Relaxed structures from a DFT study of V on Mo's site at the 1/2⟨111⟩ edge dislocation in Mo (Im-3m)

They can include metastable forms and reference structures, such as a clean host or a free molecule. Learned potentials proposed many of the starting structures, and made any amorphous part.

The defect in the dipole's cell (Mo608V), relaxed in PBEsol with the first 428 atoms held:
609
Lattice="39.4671 0 0 0.48 30.9928 -2.5555 0 0 7.6665" pbc="T T T"
Mo 0.737 15.525 -1.279
Mo 19.166 15.548 -1.276
Mo 3.352 15.666 -1.283
Mo 16.553 15.688 -1.271
Mo 5.978 15.79 -1.285
Mo 13.926 15.808 -1.269
Mo 8.623 15.868 -1.281
Mo 11.278 15.875 -1.274
Mo 19.305 20.083 -1.265
Mo 3.249 20.169 -1.292
Mo 16.651 20.191 -1.264
Mo 5.921 20.255 -1.288
Mo 8.605 20.305 -1.281
Mo 11.294 20.31 -1.274
Mo 13.979 20.27 -1.267
Mo 19.516 24.539 -1.283
Mo 3.116 24.606 -1.279
Mo 16.776 24.633 -1.279
Mo 5.853 24.684 -1.278
Mo 8.585 24.732 -1.278
Mo 11.314 24.739 -1.277
Mo 14.043 24.704 -1.277
Mo 39.632 28.833 -1.274
Mo 19.711 28.874 -1.284
Mo 2.982 28.958 -1.275
Mo 16.897 29.002 -1.282
Mo 5.782 29.067 -1.276
Mo 8.563 29.141 -1.276
Mo 14.105 29.103 -1.283
Mo 11.332 29.156 -1.281
Mo 7.921 9.15 -0.061
Mo 0.536 0.027 -0.001
Mo 17.433 0.123 -0.001
Mo 3.369 0.162 -0.002
Mo 6.193 0.287 -0.003
Mo 14.602 0.259 -0.001
Mo 8.998 0.365 -0.001
Mo 11.792 0.355 -0.001
Mo 26 4.092 0.002
Mo 28.751 4.053 -0.001
Mo 31.499 4.063 -0.003
Mo 34.255 4.121 -0.004
Mo 23.237 4.174 0.003
Mo 37.024 4.211 -0.005
Mo 0.342 4.321 -0.009
Mo 20.457 4.281 0.006
Mo 3.151 4.448 -0.015
Mo 17.654 4.41 0.012
Mo 6.005 4.602 -0.018
Mo 14.806 4.567 0.015
Mo 11.882 4.737 0
Mo 8.942 4.756 -0.001
Mo 26.061 8.509 -0.007
Mo 28.769 8.474 -0.003
Mo 31.477 8.481 0.001
Mo 34.185 8.527 0.005
Mo 23.36 8.578 -0.009
Mo 36.887 8.604 0.007
Mo 20.668 8.673 -0.008
Mo 39.581 8.703 0.005
Mo 2.783 8.817 0
Mo 17.996 8.785 -0.003
Mo 15.368 8.926 0.015
Mo 5.402 8.957 -0.021
Mo 10.372 9.237 0.008
Mo 23.472 13.054 -0.015
Mo 20.845 13.179 -0.012
Mo 39.395 13.207 0.009
Mo 2.541 13.349 0.006
Mo 18.233 13.32 -0.008
Mo 5.145 13.5 0.004
Mo 15.631 13.474 -0.004
Mo 7.76 13.626 0.002
Mo 13.021 13.609 -0.001
Mo 10.391 13.67 0
Mo 2.426 17.883 -0.013
Mo 18.353 17.864 0.012
Mo 5.066 17.995 -0.012
Mo 15.719 17.981 0.014
Mo 7.724 18.072 -0.007
Mo 10.396 18.096 0.002
Mo 13.065 18.064 0.01
Mo 2.286 22.367 -0.008
Mo 15.813 22.448 0.007
Mo 18.508 22.36 0.006
Mo 4.986 22.452 -0.007
Mo 7.693 22.509 -0.004
Mo 10.401 22.529 0.001
Mo 13.109 22.507 0.004
Mo 2.124 26.756 0.004
Mo 18.688 26.756 -0.007
Mo 4.898 26.854 0.002
Mo 7.657 26.924 0.001
Mo 10.407 26.95 0
Mo 13.156 26.926 -0.003
Mo 15.914 26.857 -0.004
Mo 24.531 30.783 -0.001
Mo 21.696 30.924 -0.001
Mo 38.594 30.931 -0.001
Mo 12.836 9.119 0.058
Mo 4.847 6.682 1.25
Mo 7.726 6.818 1.226
Mo 30.587 1.847 1.276
Mo 25.041 1.926 1.281
Mo 27.819 1.855 1.279
Mo 33.362 1.905 1.274
Mo 22.242 2.038 1.281
Mo 36.157 2.006 1.274
Mo 38.969 2.127 1.272
Mo 19.421 2.17 1.283
Mo 2.33 2.26 1.269
Mo 16.58 2.319 1.285
Mo 5.179 2.408 1.269
Mo 8.033 2.543 1.271
Mo 13.721 2.477 1.281
Mo 10.875 2.571 1.279
Mo 25.12 6.316 1.276
Mo 27.85 6.268 1.276
Mo 30.578 6.262 1.276
Mo 33.309 6.298 1.277
Mo 22.385 6.396 1.278
Mo 36.044 6.367 1.277
Mo 19.643 6.496 1.283
Mo 38.785 6.46 1.275
Mo 2.066 6.567 1.267
Mo 16.886 6.612 1.296
Mo 14.068 6.742 1.31
Mo 11.056 6.852 1.3
Mo 27.882 10.699 1.27
Mo 30.571 10.69 1.277
Mo 33.258 10.725 1.284
Mo 22.534 10.842 1.262
Mo 25.2 10.752 1.264
Mo 35.934 10.801 1.29
Mo 38.594 10.906 1.29
Mo 1.764 11.03 1.288
Mo 19.887 10.957 1.265
Mo 17.268 11.093 1.27
Mo 4.369 11.178 1.281
Mo 14.681 11.264 1.281
Mo 6.945 11.353 1.271
Mo 12.107 11.42 1.286
Mo 9.524 11.462 1.274
Mo 20.036 15.499 1.276
Mo 1.608 15.573 1.275
Mo 17.425 15.642 1.284
Mo 4.225 15.71 1.271
Mo 6.857 15.822 1.271
Mo 14.804 15.772 1.287
Mo 9.509 15.879 1.276
Mo 12.163 15.86 1.284
Mo 4.138 20.201 1.263
Mo 14.872 20.248 1.29
Mo 17.538 20.157 1.291
Mo 6.814 20.276 1.27
Mo 9.502 20.311 1.276
Mo 12.19 20.302 1.284
Mo 4.029 24.635 1.277
Mo 17.689 24.604 1.276
Mo 6.765 24.704 1.276
Mo 9.495 24.739 1.278
Mo 12.223 24.732 1.278
Mo 14.953 24.684 1.278
Mo 20.653 28.828 1.27
Mo 1.106 28.876 1.282
Mo 3.917 28.997 1.28
Mo 17.833 28.961 1.272
Mo 6.712 29.097 1.28
Mo 12.255 29.145 1.275
Mo 15.033 29.074 1.272
Mo 9.486 29.154 1.278
Mo 37.95 4.246 2.55
Mo 1.275 4.361 2.545
Mo 4.096 4.495 2.539
Mo 6.971 4.659 2.537
Mo 26.964 8.493 2.55
Mo 21.564 8.639 2.547
Mo 24.26 8.552 2.547
Mo 6.254 9.014 2.521
Mo 8.748 9.203 2.507
Mo 21.718 13.135 2.542
Mo 19.102 13.271 2.546
Mo 3.303 17.923 2.542
Mo 5.95 18.025 2.544
Mo 3.185 22.398 2.547
Mo 5.887 22.475 2.549
Mo 19.617 26.718 2.547
Mo 1.48 0.072 2.554
Mo 18.378 0.075 2.554
Mo 4.312 0.206 2.554
Mo 15.544 0.216 2.554
Mo 7.13 0.321 2.553
Mo 12.727 0.331 2.556
Mo 9.93 0.373 2.554
Mo 24.16 4.143 2.558
Mo 26.917 4.074 2.557
Mo 29.666 4.051 2.554
Mo 32.417 4.078 2.552
Mo 35.176 4.148 2.552
Mo 21.386 4.243 2.561
Mo 18.592 4.365 2.566
Mo 15.761 4.51 2.57
Mo 12.871 4.684 2.567
Mo 9.923 4.78 2.555
Mo 29.671 8.472 2.554
Mo 32.38 8.492 2.558
Mo 35.087 8.55 2.561
Mo 37.787 8.635 2.562
Mo 1.008 8.739 2.56
Mo 18.882 8.746 2.551
Mo 3.665 8.86 2.552
Mo 16.235 8.876 2.562
Mo 13.665 9.045 2.599
Mo 11.18 9.222 2.593
Mo 37.646 13.12 2.566
Mo 0.801 13.253 2.564
Mo 3.409 13.399 2.561
Mo 16.498 13.422 2.551
Mo 6.015 13.547 2.559
Mo 13.892 13.569 2.553
Mo 8.635 13.652 2.557
Mo 11.269 13.661 2.556
Mo 19.227 17.82 2.566
Mo 16.6 17.945 2.569
Mo 13.952 18.041 2.567
Mo 8.614 18.086 2.55
Mo 11.287 18.092 2.56
Mo 19.405 22.326 2.561
Mo 16.712 22.421 2.562
Mo 8.596 22.52 2.553
Mo 11.304 22.526 2.557
Mo 14.012 22.491 2.56
Mo 3.05 26.791 2.558
Mo 16.837 26.826 2.55
Mo 5.819 26.882 2.557
Mo 8.574 26.938 2.556
Mo 11.323 26.948 2.554
Mo 14.074 26.907 2.552
Mo 36.706 30.841 2.555
Mo 22.642 30.876 2.555
Mo 39.539 30.976 2.555
Mo 28.742 1.844 3.833
Mo 25.969 1.896 3.836
Mo 31.511 1.86 3.83
Mo 34.292 1.935 3.829
Mo 23.177 1.997 3.836
Mo 37.092 2.045 3.829
Mo 20.364 2.124 3.837
Mo 0.443 2.17 3.827
Mo 3.277 2.308 3.824
Mo 17.53 2.267 3.84
Mo 14.674 2.425 3.839
Mo 6.132 2.458 3.825
Mo 8.98 2.568 3.826
Mo 11.822 2.555 3.837
Mo 26.031 6.296 3.831
Mo 28.759 6.262 3.831
Mo 31.488 6.269 3.831
Mo 34.22 6.318 3.832
Mo 23.297 6.366 3.832
Mo 36.957 6.397 3.832
Mo 0.233 6.494 3.828
Mo 20.558 6.461 3.835
Mo 2.987 6.605 3.816
Mo 17.809 6.572 3.845
Mo 5.788 6.724 3.801
Mo 8.73 6.847 3.791
Mo 26.093 10.73 3.821
Mo 28.778 10.691 3.827
Mo 31.467 10.697 3.834
Mo 34.152 10.747 3.842
Mo 23.421 10.809 3.817
Mo 36.823 10.834 3.845
Mo 20.767 10.916 3.819
Mo 39.476 10.945 3.845
Mo 18.138 11.045 3.824
Mo 2.636 11.076 3.842
Mo 5.231 11.236 3.833
Mo 15.54 11.203 3.832
Mo 7.805 11.399 3.826
Mo 12.967 11.376 3.841
Mo 10.387 11.468 3.835
Mo 20.905 15.451 3.829
Mo 2.48 15.62 3.828
Mo 18.296 15.595 3.837
Mo 15.679 15.732 3.841
Mo 5.101 15.752 3.825
Mo 7.739 15.848 3.828
Mo 13.045 15.837 3.841
Mo 10.394 15.881 3.835
Mo 2.362 20.134 3.819
Mo 18.423 20.121 3.846
Mo 5.028 20.23 3.821
Mo 15.762 20.221 3.846
Mo 7.709 20.293 3.827
Mo 10.398 20.313 3.834
Mo 13.085 20.288 3.841
Mo 2.202 24.575 3.833
Mo 18.602 24.572 3.83
Mo 4.942 24.661 3.832
Mo 7.675 24.72 3.832
Mo 10.405 24.741 3.833
Mo 13.133 24.72 3.833
Mo 15.864 24.66 3.832
Mo 21.598 28.781 3.825
Mo 2.045 28.918 3.836
Mo 18.771 28.919 3.827
Mo 4.851 29.034 3.835
Mo 15.964 29.04 3.828
Mo 7.638 29.122 3.835
Mo 13.179 29.128 3.829
Mo 10.409 29.159 3.832
Mo 15.018 6.695 3.86
Mo 12.106 6.833 3.881
Mo 19.324 0.027 5.11
Mo 2.425 0.117 5.11
Mo 5.254 0.248 5.109
Mo 16.488 0.17 5.109
Mo 8.065 0.348 5.109
Mo 13.663 0.298 5.111
Mo 10.86 0.369 5.109
Mo 25.081 4.116 5.113
Mo 27.834 4.061 5.111
Mo 30.582 4.054 5.108
Mo 33.335 4.097 5.107
Mo 22.313 4.207 5.115
Mo 36.099 4.179 5.106
Mo 19.526 4.322 5.119
Mo 38.878 4.283 5.103
Mo 2.211 4.403 5.099
Mo 5.047 4.546 5.093
Mo 16.71 4.458 5.126
Mo 13.843 4.626 5.127
Mo 7.948 4.712 5.099
Mo 10.895 4.772 5.108
Mo 25.16 8.528 5.103
Mo 27.866 8.482 5.106
Mo 30.574 8.474 5.11
Mo 33.283 8.508 5.114
Mo 22.462 8.607 5.102
Mo 35.988 8.576 5.117
Mo 19.774 8.708 5.104
Mo 38.685 8.668 5.117
Mo 1.898 8.776 5.114
Mo 17.114 8.829 5.112
Mo 4.54 8.907 5.101
Mo 14.512 8.981 5.139
Mo 7.095 9.082 5.061
Mo 9.574 9.234 5.087
Mo 22.594 13.093 5.096
Mo 19.972 13.224 5.099
Mo 38.521 13.163 5.121
Mo 1.672 13.3 5.119
Mo 4.277 13.45 5.115
Mo 17.365 13.37 5.104
Mo 14.762 13.523 5.107
Mo 6.886 13.59 5.114
Mo 12.146 13.64 5.111
Mo 9.513 13.667 5.112
Mo 1.55 17.84 5.099
Mo 20.099 17.774 5.12
Mo 17.478 17.906 5.124
Mo 4.184 17.96 5.098
Mo 14.837 18.013 5.123
Mo 6.836 18.051 5.101
Mo 9.504 18.094 5.109
Mo 12.177 18.081 5.118
Mo 4.085 22.426 5.103
Mo 17.611 22.392 5.118
Mo 6.79 22.494 5.105
Mo 9.499 22.527 5.11
Mo 12.207 22.519 5.113
Mo 14.913 22.471 5.117
Mo 1.196 26.72 5.116
Mo 20.548 26.677 5.101
Mo 3.974 26.824 5.113
Mo 17.761 26.792 5.105
Mo 6.739 26.905 5.112
Mo 9.491 26.947 5.111
Mo 12.239 26.94 5.108
Mo 14.993 26.884 5.107
Mo 23.587 30.829 5.11
Mo 37.65 30.886 5.111
Mo 20.75 30.972 5.11
Mo 12.011 9.179 5.168
Mo 6.746 6.771 6.35
Mo 29.665 1.842 6.388
Mo 26.895 1.872 6.391
Mo 32.435 1.88 6.385
Mo 24.11 1.959 6.391
Mo 35.223 1.969 6.385
Mo 21.304 2.08 6.392
Mo 38.03 2.085 6.383
Mo 1.385 2.214 6.382
Mo 18.477 2.218 6.394
Mo 4.227 2.357 6.38
Mo 15.628 2.372 6.396
Mo 7.084 2.505 6.384
Mo 12.77 2.521 6.391
Mo 9.927 2.575 6.386
Mo 24.209 6.34 6.387
Mo 26.94 6.28 6.386
Mo 29.668 6.26 6.387
Mo 32.398 6.281 6.387
Mo 35.132 6.341 6.387
Mo 21.472 6.427 6.389
Mo 37.871 6.428 6.387
Mo 1.149 6.53 6.381
Mo 18.727 6.533 6.397
Mo 3.913 6.644 6.367
Mo 15.956 6.653 6.412
Mo 13.098 6.794 6.433
Mo 9.837 6.851 6.375
Mo 26.987 10.712 6.378
Mo 29.674 10.688 6.385
Mo 32.363 10.709 6.392
Mo 24.31 10.779 6.374
Mo 35.044 10.772 6.399
Mo 21.649 10.878 6.373
Mo 37.71 10.868 6.401
Mo 0.888 10.987 6.401
Mo 19.011 11 6.377
Mo 3.505 11.125 6.396
Mo 16.403 11.146 6.383
Mo 6.089 11.297 6.385
Mo 13.826 11.325 6.396
Mo 8.665 11.438 6.381
Mo 11.248 11.452 6.396
Mo 29.686 19.541 -1.291
Mo 27.11 19.628 -1.29
Mo 32.259 19.607 -1.279
Mo 24.537 19.799 -1.28
Mo 34.829 19.777 -1.284
Mo 37.428 19.931 -1.29
Mo 21.937 19.955 -1.271
Mo 0.593 20.059 -1.292
Mo 27.979 24.171 -1.319
Mo 25.063 24.301 -1.309
Mo 22.268 24.426 -1.293
Mo 37.082 24.396 -1.265
Mo 39.839 24.507 -1.275
Mo 28.256 28.439 -1.283
Mo 31.094 28.43 -1.27
Mo 33.943 28.545 -1.27
Mo 25.404 28.571 -1.284
Mo 22.547 28.73 -1.286
Mo 36.798 28.695 -1.271
Mo 31.337 24.127 -1.241
Mo 34.28 24.278 -1.248
Mo 28.901 21.782 -0.056
Mo 28.786 12.91 -0.007
Mo 31.459 12.916 0.002
Mo 26.12 12.959 -0.013
Mo 34.122 12.978 0.008
Mo 36.768 13.081 0.011
Mo 28.806 17.344 -0.007
Mo 31.436 17.349 -0.005
Mo 26.182 17.433 -0.002
Mo 34.055 17.459 -0.006
Mo 23.576 17.579 0.002
Mo 36.659 17.609 -0.009
Mo 20.971 17.728 0.008
Mo 39.269 17.752 -0.011
Mo 31.314 21.793 0.031
Mo 26.414 21.954 -0.049
Mo 33.803 21.993 0.027
Mo 23.844 22.123 -0.012
Mo 36.397 22.145 -0.001
Mo 21.193 22.253 0.002
Mo 39.06 22.264 -0.006
Mo 30.155 26.215 0.001
Mo 27.21 26.31 -0.008
Mo 33.099 26.342 0.017
Mo 24.317 26.486 -0.016
Mo 35.977 26.508 0.015
Mo 21.484 26.633 -0.012
Mo 38.798 26.64 0.008
Mo 30.144 30.626 0
Mo 27.349 30.667 -0.001
Mo 32.943 30.68 0.002
Mo 35.763 30.797 0
Mo 26.012 24.255 1.243
Mo 27.909 15.141 1.269
Mo 30.564 15.125 1.276
Mo 25.268 15.228 1.266
Mo 33.215 15.181 1.282
Mo 35.845 15.295 1.282
Mo 22.647 15.358 1.27
Mo 38.462 15.432 1.279
Mo 30.545 19.54 1.276
Mo 27.964 19.58 1.265
Mo 25.393 19.735 1.271
Mo 33.122 19.652 1.278
Mo 35.696 19.829 1.271
Mo 22.806 19.907 1.282
Mo 20.186 20.042 1.288
Mo 38.304 19.975 1.265
Mo 1.476 20.098 1.263
Mo 29.052 24.141 1.258
Mo 32.345 24.18 1.324
Mo 35.224 24.32 1.303
Mo 23.191 24.385 1.257
Mo 38.004 24.434 1.286
Mo 1.287 24.541 1.279
Mo 20.431 24.503 1.271
Mo 29.202 28.426 1.277
Mo 26.359 28.517 1.275
Mo 32.039 28.456 1.284
Mo 34.896 28.595 1.284
Mo 23.497 28.679 1.269
Mo 37.745 28.742 1.284
Mo 27.007 12.936 2.543
Mo 24.353 13.019 2.54
Mo 29.679 17.33 2.55
Mo 34.923 17.507 2.549
Mo 37.528 17.658 2.547
Mo 0.675 17.797 2.544
Mo 27.238 21.878 2.491
Mo 24.71 22.073 2.538
Mo 0.488 22.299 2.548
Mo 25.274 26.428 2.54
Mo 22.423 26.587 2.541
Mo 29.676 12.905 2.552
Mo 32.348 12.931 2.56
Mo 35.006 13.008 2.565
Mo 27.052 17.392 2.552
Mo 32.309 17.383 2.552
Mo 24.443 17.528 2.557
Mo 21.84 17.68 2.561
Mo 29.69 21.759 2.559
Mo 32.128 21.853 2.619
Mo 34.652 22.049 2.572
Mo 22.08 22.214 2.555
Mo 37.279 22.188 2.554
Mo 28.211 26.249 2.561
Mo 31.135 26.234 2.564
Mo 34.068 26.402 2.57
Mo 36.923 26.554 2.568
Mo 39.732 26.681 2.562
Mo 28.283 30.643 2.556
Mo 31.075 30.634 2.556
Mo 25.474 30.738 2.555
Mo 33.881 30.716 2.557
Mo 28.794 15.126 3.826
Mo 31.449 15.135 3.833
Mo 26.146 15.193 3.822
Mo 34.093 15.217 3.838
Mo 23.519 15.312 3.824
Mo 36.718 15.34 3.837
Mo 39.333 15.479 3.833
Mo 28.829 19.551 3.825
Mo 31.401 19.57 3.84
Mo 26.253 19.679 3.826
Mo 33.971 19.716 3.835
Mo 23.674 19.856 3.836
Mo 36.558 19.884 3.824
Mo 21.063 20 3.843
Mo 39.18 20.018 3.82
Mo 26.99 24.201 3.784
Mo 24.124 24.345 3.809
Mo 21.348 24.465 3.823
Mo 38.922 24.472 3.839
Mo 30.149 28.419 3.838
Mo 27.309 28.473 3.829
Mo 32.989 28.495 3.838
Mo 24.45 28.625 3.826
Mo 35.847 28.646 3.841
Mo 38.689 28.788 3.839
Mo 30.325 24.081 3.907
Mo 33.33 24.237 3.865
Mo 36.157 24.357 3.854
Mo 28.113 21.833 5.05
Mo 27.895 12.92 5.101
Mo 30.568 12.908 5.11
Mo 25.235 12.987 5.096
Mo 33.236 12.952 5.118
Mo 35.888 13.044 5.121
Mo 30.558 17.334 5.106
Mo 27.927 17.36 5.107
Mo 33.184 17.414 5.105
Mo 25.311 17.479 5.111
Mo 22.708 17.63 5.115
Mo 35.791 17.559 5.104
Mo 38.398 17.706 5.101
V 30.489 21.708 5.135
Mo 25.586 22.02 5.079
Mo 35.502 22.1 5.118
Mo 22.967 22.171 5.107
Mo 38.166 22.226 5.106
Mo 1.385 22.334 5.103
Mo 20.302 22.291 5.115
Mo 29.189 26.217 5.115
Mo 32.132 26.291 5.128
Mo 26.238 26.369 5.094
Mo 23.367 26.539 5.095
Mo 35.027 26.458 5.127
Mo 37.863 26.599 5.121
Mo 29.214 30.628 5.111
Mo 26.413 30.698 5.11
Mo 32.008 30.652 5.113
Mo 34.82 30.754 5.111
Mo 32.908 21.943 5.151
Mo 29.678 15.12 6.384
Mo 27.027 15.165 6.378
Mo 32.332 15.155 6.391
Mo 24.393 15.268 6.378
Mo 34.971 15.253 6.394
Mo 21.776 15.404 6.383
Mo 37.591 15.386 6.391
